Relaxed point defects in ZrO2 (P21/c)

Each is one defect in a periodic cell, named by the atoms that it adds and removes. Nearby atoms may have rearranged, and its site needn't be the most stable one. Unless it was free, the lattice is the bulk crystal's, which may come from another functional.

One interstitial O atom (O49Zr24, charge +2), loosely relaxed in HSE06:
73
Lattice="6.0163 -5.2254 -5.2712 6.0163 5.2254 -5.2712 3.4307 0 10.5131" pbc="T T T"
O 8.503 0.84 -7.06
Zr 10.192 -0.243 -6.762
Zr 7.36 2.398 -6.357
O 9.062 -1.755 -5.991
O 10.95 1.27 -5.378
O 11.455 -1.242 -5.156
O 6.282 -1.303 -5.143
O 6.204 3.927 -5.111
O 8.286 -3.705 -4.381
O 8.127 1.767 -4.413
Zr 9.931 2.707 -4.234
Zr 10.017 -2.325 -4.138
Zr 6.632 -5.06 -3.652
Zr 6.948 0.196 -3.729
Zr 12.158 0.229 -3.732
O 8.659 -0.966 -3.433
O 10.552 1.314 -2.767
O 5.262 -3.863 -2.727
O 5.388 1.334 -2.745
O 5.829 -1.337 -2.518
O 11.036 -1.331 -2.527
O 5.795 3.88 -2.496
O 7.635 -4.363 -1.867
O 7.716 0.856 -1.839
O 12.879 0.908 -1.838
O 2.557 0.964 -1.846
Zr 4.256 -0.205 -1.517
Zr 9.434 -0.228 -1.538
Zr 14.569 -0.228 -1.539
Zr 6.516 -2.807 -1.109
Zr 6.55 2.368 -1.115
O 8.26 3.511 -0.914
O 3.125 -1.82 -0.845
O 8.238 -1.737 -0.816
O 4.977 1.299 -0.113
O 10.095 1.282 -0.147
O 5.407 -1.261 0.117
O 10.555 -1.259 0.105
O 2.603 0.198 0.471
O 7.261 -3.475 0.785
O 7.282 1.748 0.782
O 12.407 1.742 0.786
Zr 8.976 -2.373 1.086
Zr 9.007 2.825 1.081
Zr 6.09 0.223 1.523
Zr 11.23 0.232 1.503
O 2.646 -0.681 1.628
O 7.788 -0.878 1.821
O 12.946 -0.896 1.834
O 7.84 4.35 1.812
O 9.648 -3.864 2.515
O 4.51 1.359 2.524
O 9.658 1.357 2.487
O 4.859 -1.343 2.727
O 10.116 -1.337 2.728
O 10.142 3.897 2.77
O 6.827 0.885 3.421
Zr 8.544 -0.197 3.72
Zr 3.422 -0.137 3.793
Zr 5.634 -2.82 4.147
Zr 10.749 -2.781 4.079
Zr 5.659 2.402 4.164
O 7.359 3.49 4.448
O 7.353 -1.702 4.458
O 9.236 1.246 5.143
O 9.283 -3.951 5.172
O 4.054 1.281 5.156
O 4.537 -1.247 5.383
O 6.381 1.715 6.042
Zr 8.077 -2.343 6.353
Zr 8.085 2.773 6.355
Zr 5.194 0.222 6.81
O 6.925 -0.851 7.102

One interstitial O atom (O49Zr24, charge +1, atomic moments summing to 0.9 μB), loosely relaxed in HSE06:
73
Lattice="6.0163 -5.2254 -5.2712 6.0163 5.2254 -5.2712 3.4307 0 10.5131" pbc="T T T"
O 8.545 0.887 -7.12
Zr 10.227 -0.212 -6.779
Zr 7.358 2.378 -6.361
O 9.067 -1.707 -6.001
O 10.953 1.285 -5.394
O 6.286 -1.308 -5.138
O 11.462 -1.226 -5.148
O 6.204 3.888 -5.112
O 8.157 1.656 -4.498
O 8.254 -3.573 -4.432
Zr 9.855 2.799 -4.177
Zr 10.019 -2.297 -4.145
Zr 6.946 0.197 -3.738
Zr 12.141 0.261 -3.734
O 8.648 -0.977 -3.407
O 5.331 -3.895 -2.751
O 5.393 1.326 -2.76
O 10.545 1.342 -2.764
O 5.812 -1.341 -2.5
O 11.027 -1.314 -2.521
O 5.791 3.875 -2.487
O 7.692 -4.319 -1.879
O 7.739 0.905 -1.866
O 12.888 0.933 -1.851
O 2.586 1.021 -1.918
Zr 4.237 -0.2 -1.51
Zr 9.427 -0.222 -1.534
Zr 14.569 -0.224 -1.521
Zr 6.498 -2.828 -1.118
Zr 6.549 2.373 -1.111
O 3.07 -1.758 -0.801
O 8.207 -1.697 -0.798
O 8.215 3.536 -0.758
O 4.987 1.322 -0.134
O 10.104 1.276 -0.138
O 5.377 -1.252 0.124
O 10.549 -1.27 0.101
O 2.521 0.408 0.315
O 7.279 -3.495 0.764
O 7.29 1.714 0.785
O 12.441 1.709 0.768
Zr 8.977 -2.379 1.071
Zr 8.987 2.839 1.111
Zr 6.081 0.218 1.516
Zr 11.234 0.232 1.497
Zr 0.786 0.082 1.615
O 7.78 -0.9 1.833
O 12.921 -0.927 1.839
O 7.809 4.34 1.856
O 2.537 -1.039 1.952
O 9.656 -3.865 2.494
O 9.663 1.348 2.495
O 4.511 1.365 2.491
O 10.113 -1.329 2.729
O 4.945 -1.323 2.75
O 10.132 3.904 2.775
O 6.838 0.901 3.405
Zr 8.532 -0.204 3.72
Zr 3.396 -0.22 3.755
Zr 10.75 -2.766 4.065
Zr 5.645 -2.82 4.157
Zr 5.644 2.387 4.154
O 7.362 -1.701 4.48
O 7.337 3.511 4.466
O 9.313 -3.968 5.148
O 9.224 1.237 5.133
O 4.06 1.273 5.134
O 4.54 -1.274 5.39
O 6.4 1.679 6.004
Zr 8.111 -2.381 6.365
Zr 8.078 2.782 6.358
Zr 5.192 0.215 6.78
O 6.912 -0.894 7.117

One interstitial O atom (O49Zr24), loosely relaxed in HSE06:
73
Lattice="6.0163 -5.2254 -5.2712 6.0163 5.2254 -5.2712 3.4307 0 10.5131" pbc="T T T"
O 8.58 0.988 -7.18
Zr 10.295 -0.153 -6.871
O 9.422 -2.235 -6.536
Zr 7.322 -2.858 -6.375
Zr 7.334 2.382 -6.358
O 8.774 -1.203 -5.744
O 10.946 1.27 -5.4
O 6.179 -1.273 -5.108
O 11.354 -1.273 -5.144
O 6.239 3.956 -5.14
O 8.128 -3.48 -4.501
O 8.111 1.676 -4.47
Zr 9.814 2.818 -4.161
Zr 9.83 -2.383 -4.139
Zr 6.896 0.211 -3.693
Zr 12.063 0.218 -3.737
O 8.572 -0.954 -3.299
O 5.35 -3.882 -2.754
O 10.489 1.334 -2.761
O 5.325 1.349 -2.724
O 5.782 -1.341 -2.473
O 10.956 -1.343 -2.508
O 5.843 3.908 -2.525
O 7.682 -4.312 -1.849
O 2.41 0.739 -1.78
O 7.663 0.914 -1.815
O 12.814 0.875 -1.835
Zr 4.21 -0.234 -1.496
Zr 9.375 -0.225 -1.51
Zr 14.534 -0.233 -1.54
Zr 6.489 -2.819 -1.082
Zr 6.451 2.397 -1.081
O 3.046 -1.75 -0.775
O 8.175 3.516 -0.791
O 8.18 -1.705 -0.743
O 4.939 1.211 -0.073
O 10.052 1.281 -0.117
O 5.37 -1.298 0.15
O 10.525 -1.266 0.121
O 7.243 -3.505 0.814
O 7.228 1.735 0.822
O 12.381 1.745 0.758
Zr 8.96 -2.386 1.118
Zr 8.945 2.83 1.102
Zr 0.915 0.22 1.525
Zr 6.042 0.21 1.548
Zr 11.198 0.248 1.51
O 2.616 -0.886 1.832
O 7.773 -0.883 1.849
O 12.96 -0.796 1.75
O 7.756 4.339 1.833
O 9.615 -3.877 2.517
O 9.618 1.33 2.517
O 4.468 1.361 2.525
O 10.072 3.861 2.738
O 4.928 -1.339 2.765
O 10.12 -1.344 2.766
O 6.788 0.873 3.463
Zr 3.363 -0.218 3.748
Zr 8.522 -0.216 3.748
Zr 5.61 -2.832 4.155
Zr 5.611 2.391 4.182
O 7.327 -1.733 4.446
O 7.342 3.476 4.457
O 9.214 -3.958 5.129
O 4.039 1.27 5.155
O 9.194 1.274 5.153
O 4.498 -1.271 5.388
O 6.353 1.754 6.114
Zr 8.077 -2.384 6.358
Zr 8.09 2.844 6.372
Zr 5.176 0.202 6.801
O 6.907 -0.88 7.083

One interstitial O atom (O49Zr24, charge -1, atomic moments summing to 0.9 μB), loosely relaxed in HSE06:
73
Lattice="6.0163 -5.2254 -5.2712 6.0163 5.2254 -5.2712 3.4307 0 10.5131" pbc="T T T"
O 8.509 0.846 -7.06
Zr 10.22 -0.249 -6.741
Zr 7.364 -2.884 -6.427
Zr 7.346 2.421 -6.378
O 9.202 -1.989 -6.321
O 10.985 1.299 -5.42
O 6.305 -1.301 -5.171
O 11.485 -1.307 -5.202
O 6.236 3.974 -5.175
O 8.126 -3.548 -4.565
O 9.125 -0.295 -4.476
O 7.989 1.949 -4.416
Zr 9.805 -2.371 -4.269
Zr 9.824 2.844 -4.185
Zr 7.107 0.171 -3.798
Zr 12.039 0.215 -3.777
O 8.368 -1.421 -3.008
O 5.362 -3.883 -2.762
O 5.399 1.332 -2.777
O 10.526 1.386 -2.755
O 5.794 -1.345 -2.524
O 10.962 -1.302 -2.539
O 5.84 3.886 -2.536
O 7.708 -4.3 -1.867
O 2.487 0.772 -1.854
O 7.771 0.878 -1.915
O 12.831 0.88 -1.852
Zr 4.271 -0.218 -1.566
Zr 14.541 -0.225 -1.571
Zr 9.439 -0.252 -1.499
Zr 6.509 2.377 -1.165
Zr 6.509 -2.814 -1.117
O 3.099 -1.771 -0.856
O 8.242 3.492 -0.859
O 8.166 -1.641 -0.66
O 4.955 1.255 -0.154
O 10.105 1.264 -0.134
O 5.384 -1.26 0.115
O 10.56 -1.273 0.105
O 7.291 1.687 0.735
O 7.269 -3.527 0.794
O 12.409 1.753 0.795
Zr 8.96 -2.385 1.11
Zr 8.969 2.83 1.064
Zr 0.895 0.225 1.517
Zr 6.065 0.227 1.508
Zr 11.244 0.223 1.511
O 2.665 -0.822 1.793
O 12.975 -0.843 1.781
O 7.759 4.318 1.802
O 7.77 -0.899 1.863
O 9.645 -3.898 2.481
O 9.65 1.343 2.473
O 4.521 1.381 2.472
O 10.122 -1.351 2.721
O 4.966 -1.318 2.743
O 10.096 3.876 2.711
O 6.833 0.898 3.42
Zr 3.394 -0.198 3.701
Zr 8.563 -0.217 3.721
Zr 5.644 -2.821 4.144
Zr 5.641 2.397 4.135
O 7.375 -1.729 4.443
O 7.357 3.486 4.439
O 9.196 -3.964 5.111
O 4.071 1.278 5.112
O 9.228 1.255 5.098
O 4.53 -1.272 5.36
O 6.388 1.746 6.063
Zr 8.141 -2.39 6.346
Zr 8.137 2.821 6.362
Zr 5.214 0.203 6.756
O 6.936 -0.876 7.026

One interstitial O atom (O49Zr24, charge -2), loosely relaxed in HSE06:
73
Lattice="6.0163 -5.2254 -5.2712 6.0163 5.2254 -5.2712 3.4307 0 10.5131" pbc="T T T"
O 8.483 0.762 -7.113
Zr 10.296 -0.181 -6.825
Zr 7.336 -2.783 -6.359
Zr 7.368 2.341 -6.421
O 9.105 -1.737 -6.111
O 10.966 1.28 -5.397
O 6.23 -1.236 -5.156
O 6.309 3.927 -5.162
O 11.4 -1.222 -5.144
O 8.107 1.691 -4.557
O 8.01 -3.275 -4.418
Zr 9.834 -2.363 -4.194
Zr 4.71 -2.398 -4.114
Zr 6.897 0.238 -3.738
Zr 12.069 0.262 -3.746
O 8.68 -0.81 -3.465
O 8.329 3.721 -2.886
O 5.375 1.369 -2.77
O 10.537 1.399 -2.769
O 5.362 -3.862 -2.739
O 5.842 -1.316 -2.516
O 10.982 -1.308 -2.517
O 5.765 3.908 -2.514
O 7.784 -4.33 -1.936
O 2.489 0.911 -1.822
O 7.716 0.937 -1.849
O 12.852 0.937 -1.833
Zr 9.408 -0.186 -1.561
Zr 14.576 -0.191 -1.518
Zr 4.165 -0.214 -1.401
Zr 6.484 -2.838 -1.161
O 3.193 -2.029 -1.081
Zr 6.578 2.481 -1.146
O 8.239 -1.725 -0.849
O 8.122 3.705 -0.502
O 5.029 1.365 -0.169
O 10.08 1.295 -0.143
O 5.489 -1.291 0.09
O 10.541 -1.258 0.099
O 3.139 -0.281 0.57
O 7.304 -3.547 0.731
O 7.302 1.706 0.797
O 12.397 1.758 0.81
Zr 3.71 -2.27 1.033
Zr 8.962 -2.384 1.066
Zr 8.955 2.872 1.165
Zr 1.266 0.092 1.45
Zr 6.026 0.244 1.476
Zr 11.224 0.214 1.496
O 7.752 -0.903 1.815
O 12.932 -0.87 1.768
O 7.74 4.328 1.946
O 9.639 -3.872 2.47
O 9.641 1.336 2.501
O 4.506 1.393 2.496
O 4.935 -1.27 2.749
O 10.083 -1.338 2.722
O 10.122 3.896 2.745
O 6.82 0.911 3.411
Zr 8.515 -0.216 3.714
Zr 3.398 -0.272 3.796
Zr 5.642 2.414 4.146
Zr 5.632 -2.81 4.151
O 7.342 -1.709 4.464
O 7.363 3.525 4.475
O 9.22 -3.935 5.098
O 4.096 1.276 5.136
O 9.182 1.27 5.116
O 4.542 -1.273 5.399
O 6.398 1.761 6.059
Zr 8.142 2.859 6.366
Zr 5.237 0.245 6.787
O 6.95 -0.828 7.076
